Relaxed surfaces of ZnCr2O4 (Fd-3m)

Miller indices refer to the conventional cell with roughly a = 8.3 Å. A slab's termination, or an adsorbate's site, needn't be the most stable one. Unless it was free, the lattice is the bulk crystal's, which may come from another functional.

A (100) slab with O added as an adsorbate (16 Cr, 33 O and 8 Zn atoms, net moment 2 μB), relaxed in r2SCAN with the first 29 atoms held:
57
Lattice="8.3026 0 0 0 8.3026 0 0 0 22.6228" pbc="T T F"
Zn 5.189 7.265 6.62
O 4.306 2.166 6.854
O 6.072 4.061 6.854
O 0.084 6.391 6.855
O 1.992 8.139 6.855
O 6.413 0.18 6.967
Cr 6.236 2.192 7.047
Cr 4.142 4.035 7.047
O 3.965 6.047 6.967
Cr 0.128 0.021 7.053
O 8.179 1.968 7.104
O 2.2 4.259 7.104
Cr 1.948 6.205 7.053
Zn 3.078 1.074 7.845
Zn 7.3 5.153 7.845
Cr 6.234 0.028 9.05
O 8.212 0.093 8.954
O 6.333 2 8.955
Cr 0.032 2.082 9.017
Cr 2.044 4.145 9.017
O 4.045 4.227 8.955
O 2.167 6.134 8.954
Cr 4.144 6.198 9.05
O 6.124 6.341 9.05
O 4.254 8.188 9.05
O 2.008 2.157 9.134
O 0.068 4.07 9.134
Zn 5.189 3.113 10.06
Zn 1.038 7.265 10.063
O 4.243 6.317 10.997
O 6.16 8.227 10.987
Cr 2.08 2.052 11.069
O 0.11 2.192 11.085
O 1.98 4.037 11.067
Cr 8.301 4.227 11.062
O 8.207 6.147 11.133
Cr 6.268 6.248 11.103
Cr 4.184 8.295 11.1
O 2.186 0.082 11.157
O 4.061 1.985 11.173
O 6.319 4.257 11.173
Zn 7.226 1.016 12.236
Zn 3.137 5.22 12.228
O 3.999 0.106 13.02
O 6.436 6.152 13.026
Cr 2.065 8.18 13.047
Cr 4.27 2.062 13.071
Cr 6.115 4.179 13.067
O 8.138 4.375 13.115
O 2.244 1.894 13.16
O 6.144 2.253 13.248
O 4.242 4.006 13.25
O 1.832 6.305 13.192
O 0.118 8.14 13.206
Zn 1.064 3.165 13.498
Cr 8.255 6.339 13.523
O 8.159 6.207 15.073

A (100) slab with CO added as an adsorbate (1 C, 16 Cr, 33 O and 8 Zn atoms), relaxed in r2SCAN with the first 29 atoms held:
58
Lattice="8.3026 0 0 0 8.3026 0 0 0 22.6228" pbc="T T F"
Zn 5.189 7.265 6.62
O 4.306 2.166 6.854
O 6.072 4.061 6.854
O 0.084 6.391 6.855
O 1.992 8.139 6.855
O 6.413 0.18 6.967
Cr 6.236 2.192 7.047
Cr 4.142 4.035 7.047
O 3.965 6.047 6.967
Cr 0.128 0.021 7.053
O 8.179 1.968 7.104
O 2.2 4.259 7.104
Cr 1.948 6.205 7.053
Zn 3.078 1.074 7.845
Zn 7.3 5.153 7.845
Cr 6.234 0.028 9.05
O 8.212 0.093 8.954
O 6.333 2 8.955
Cr 0.032 2.082 9.017
Cr 2.044 4.145 9.017
O 4.045 4.227 8.955
O 2.167 6.134 8.954
Cr 4.144 6.198 9.05
O 6.124 6.341 9.05
O 4.254 8.188 9.05
O 2.008 2.157 9.134
O 0.068 4.07 9.134
Zn 5.189 3.113 10.06
Zn 1.038 7.265 10.063
O 4.217 6.308 10.988
O 6.149 8.222 10.988
Cr 2.079 2.026 11.071
O 0.099 2.189 11.071
O 1.968 4.028 11.075
Cr 8.291 4.178 11.068
Cr 6.191 6.236 11.1
Cr 4.161 8.293 11.111
O 2.168 0.061 11.205
O 4.057 1.98 11.163
O 6.314 4.245 11.167
O 8.187 6.147 11.153
Zn 3.148 5.215 12.248
Zn 7.232 1.003 12.265
O 4.05 0.118 13.027
O 6.352 6.126 13.015
O 2.274 1.91 13.148
Cr 4.29 2.069 13.059
Cr 6.104 4.18 13.068
Cr 8.295 6.351 13.054
O 8.117 4.339 13.152
O 1.916 6.301 13.238
Cr 2.116 8.203 13.203
O 6.15 2.245 13.266
O 4.238 3.996 13.264
O 0.159 8.21 13.254
Zn 1.062 3.143 13.482
C 2.339 7.997 15.223
O 2.522 7.762 16.314

A (100) slab with CO added as an adsorbate (1 C, 16 Cr, 33 O and 8 Zn atoms), relaxed in r2SCAN with the first 29 atoms held:
58
Lattice="8.3026 0 0 0 8.3026 0 0 0 22.6228" pbc="T T F"
Zn 5.189 7.265 6.62
O 4.306 2.166 6.854
O 6.072 4.061 6.854
O 0.084 6.391 6.855
O 1.992 8.139 6.855
O 6.413 0.18 6.967
Cr 6.236 2.192 7.047
Cr 4.142 4.035 7.047
O 3.965 6.047 6.967
Cr 0.128 0.021 7.053
O 8.179 1.968 7.104
O 2.2 4.259 7.104
Cr 1.948 6.205 7.053
Zn 3.078 1.074 7.845
Zn 7.3 5.153 7.845
Cr 6.234 0.028 9.05
O 8.212 0.093 8.954
O 6.333 2 8.955
Cr 0.032 2.082 9.017
Cr 2.044 4.145 9.017
O 4.045 4.227 8.955
O 2.167 6.134 8.954
Cr 4.144 6.198 9.05
O 6.124 6.341 9.05
O 4.254 8.188 9.05
O 2.008 2.157 9.134
O 0.068 4.07 9.134
Zn 5.189 3.113 10.06
Zn 1.038 7.265 10.063
O 0.084 2.173 11.044
O 4.238 6.327 10.983
O 6.162 8.223 10.996
Cr 4.183 0.009 11.105
Cr 2.052 2.057 11.09
O 1.983 4.048 11.082
Cr 0.002 4.15 11.091
Cr 6.212 6.234 11.103
O 2.177 0.073 11.178
O 4.045 1.992 11.165
O 6.316 4.238 11.181
O 8.205 6.135 11.165
Zn 3.187 5.259 12.213
Zn 7.261 1.03 12.3
O 4.006 0.119 13.027
O 6.366 6.093 13.026
O 2.21 1.951 13.119
Cr 4.247 2.048 13.06
Cr 6.137 4.144 13.08
O 8.176 4.273 13.123
Cr 8.292 6.307 13.065
Cr 2.061 8.223 13.081
O 6.108 2.222 13.276
O 4.223 4.008 13.297
O 1.946 6.302 13.297
O 0.143 8.174 13.275
Zn 1.47 3.54 13.718
C 2.474 4.566 15.177
O 3.009 5.102 16.012

A (100) slab (16 Cr, 32 O and 8 Zn atoms), relaxed in r2SCAN with the first 29 atoms held:
56
Lattice="8.3026 0 0 0 8.3026 0 0 0 22.6228" pbc="T T F"
Zn 5.189 7.265 6.62
O 4.306 2.166 6.854
O 6.072 4.061 6.854
O 0.084 6.391 6.855
O 1.992 8.139 6.855
O 6.413 0.18 6.967
Cr 6.236 2.192 7.047
Cr 4.142 4.035 7.047
O 3.965 6.047 6.967
Cr 0.128 0.021 7.053
O 8.179 1.968 7.104
O 2.2 4.259 7.104
Cr 1.948 6.205 7.053
Zn 3.078 1.074 7.845
Zn 7.3 5.153 7.845
Cr 6.234 0.028 9.05
O 8.212 0.093 8.954
O 6.333 2 8.955
Cr 0.032 2.082 9.017
Cr 2.044 4.145 9.017
O 4.045 4.227 8.955
O 2.167 6.134 8.954
Cr 4.144 6.198 9.05
O 6.124 6.341 9.05
O 4.254 8.188 9.05
O 2.008 2.157 9.134
O 0.068 4.07 9.134
Zn 5.189 3.113 10.06
Zn 1.038 7.265 10.063
O 4.219 6.309 10.989
O 6.16 8.221 10.99
Cr 2.083 2.046 11.073
O 0.103 2.19 11.072
O 1.972 4.037 11.075
Cr 8.294 4.18 11.073
Cr 6.196 6.234 11.106
Cr 4.184 8.296 11.106
O 2.182 0.075 11.167
O 4.06 1.982 11.167
O 6.317 4.244 11.169
O 8.196 6.152 11.167
Zn 7.233 1.004 12.276
Zn 3.148 5.226 12.271
O 4.028 0.107 13.018
O 6.351 6.121 13.018
Cr 4.281 2.056 13.068
Cr 6.099 4.174 13.07
Cr 8.295 6.345 13.075
Cr 2.086 8.187 13.075
O 2.264 1.897 13.155
O 8.117 4.334 13.156
O 6.143 2.241 13.267
O 4.235 3.988 13.266
O 1.922 6.317 13.268
O 0.156 8.213 13.269
Zn 1.055 3.132 13.498

A (100) slab (16 Cr, 32 O and 8 Zn atoms), relaxed in HSE06+D4 with the first 29 atoms held:
56
Lattice="8.3026 0 0 0 8.3026 0 0 0 22.6228" pbc="T T F"
Zn 5.189 7.265 6.62
O 4.306 2.166 6.854
O 6.072 4.061 6.854
O 0.084 6.391 6.855
O 1.992 8.139 6.855
O 6.413 0.18 6.967
Cr 6.236 2.192 7.047
Cr 4.142 4.035 7.047
O 3.965 6.047 6.967
Cr 0.128 0.021 7.053
O 8.179 1.968 7.104
O 2.2 4.259 7.104
Cr 1.948 6.205 7.053
Zn 3.078 1.074 7.845
Zn 7.3 5.153 7.845
Cr 6.234 0.028 9.05
O 8.212 0.093 8.954
O 6.333 2 8.955
Cr 0.032 2.082 9.017
Cr 2.044 4.145 9.017
O 4.045 4.227 8.955
O 2.167 6.134 8.954
Cr 4.144 6.198 9.05
O 6.124 6.341 9.05
O 4.254 8.188 9.05
O 2.008 2.157 9.134
O 0.068 4.07 9.134
Zn 5.189 3.113 10.06
Zn 1.038 7.265 10.063
O 4.231 6.316 10.974
O 6.147 8.213 10.974
Cr 2.086 2.05 11.058
O 0.113 2.196 11.06
O 1.963 4.031 11.06
Cr 8.292 4.177 11.058
Cr 6.201 6.235 11.089
Cr 4.178 8.295 11.089
O 2.187 0.087 11.151
O 4.054 1.973 11.152
O 6.325 4.254 11.152
O 8.191 6.14 11.151
Zn 7.226 0.998 12.253
Zn 3.153 5.229 12.253
O 4.021 0.117 12.995
Cr 4.273 2.054 13.044
Cr 6.105 4.173 13.044
O 6.357 6.11 12.995
Cr 8.29 6.339 13.049
Cr 2.088 8.19 13.049
O 2.26 1.896 13.131
O 8.118 4.331 13.131
O 6.132 2.246 13.234
O 4.246 3.981 13.234
O 1.913 6.327 13.235
O 0.163 8.203 13.235
Zn 1.037 3.113 13.488

A (100) slab with CO added as an adsorbate (1 C, 16 Cr, 33 O and 8 Zn atoms), relaxed in HSE06+D4 with the first 29 atoms held:
58
Lattice="8.3026 0 0 0 8.3026 0 0 0 22.6228" pbc="T T F"
Zn 5.189 7.265 6.62
O 4.306 2.166 6.854
O 6.072 4.061 6.854
O 0.084 6.391 6.855
O 1.992 8.139 6.855
O 6.413 0.18 6.967
Cr 6.236 2.192 7.047
Cr 4.142 4.035 7.047
O 3.965 6.047 6.967
Cr 0.128 0.021 7.053
O 8.179 1.968 7.104
O 2.2 4.259 7.104
Cr 1.948 6.205 7.053
Zn 3.078 1.074 7.845
Zn 7.3 5.153 7.845
Cr 6.234 0.028 9.05
O 8.212 0.093 8.954
O 6.333 2 8.955
Cr 0.032 2.082 9.017
Cr 2.044 4.145 9.017
O 4.045 4.227 8.955
O 2.167 6.134 8.954
Cr 4.144 6.198 9.05
O 6.124 6.341 9.05
O 4.254 8.188 9.05
O 2.008 2.157 9.134
O 0.068 4.07 9.134
Zn 5.189 3.113 10.06
Zn 1.038 7.265 10.063
O 4.226 6.318 10.977
O 6.136 8.216 10.976
Cr 4.146 0.002 11.117
Cr 2.059 2.055 11.067
O 0.093 2.204 11.06
O 1.949 4.039 11.063
Cr 8.281 4.182 11.054
O 8.182 6.141 11.141
Cr 6.202 6.232 11.08
O 2.152 0.093 11.198
O 4.035 1.994 11.17
O 6.315 4.256 11.153
Zn 3.135 5.241 12.237
Zn 7.21 1.014 12.253
O 4.015 0.155 13.029
Cr 6.095 4.197 13.044
O 6.346 6.129 12.99
Cr 8.277 6.362 13.033
O 2.248 1.935 13.145
Cr 4.26 2.102 13.061
O 8.101 4.356 13.129
O 6.12 2.27 13.245
O 1.893 6.329 13.231
O 0.135 8.217 13.249
Cr 2.079 8.231 13.173
O 4.234 4.021 13.254
Zn 1.042 3.167 13.492
C 2.345 7.958 15.242
O 2.555 7.662 16.303
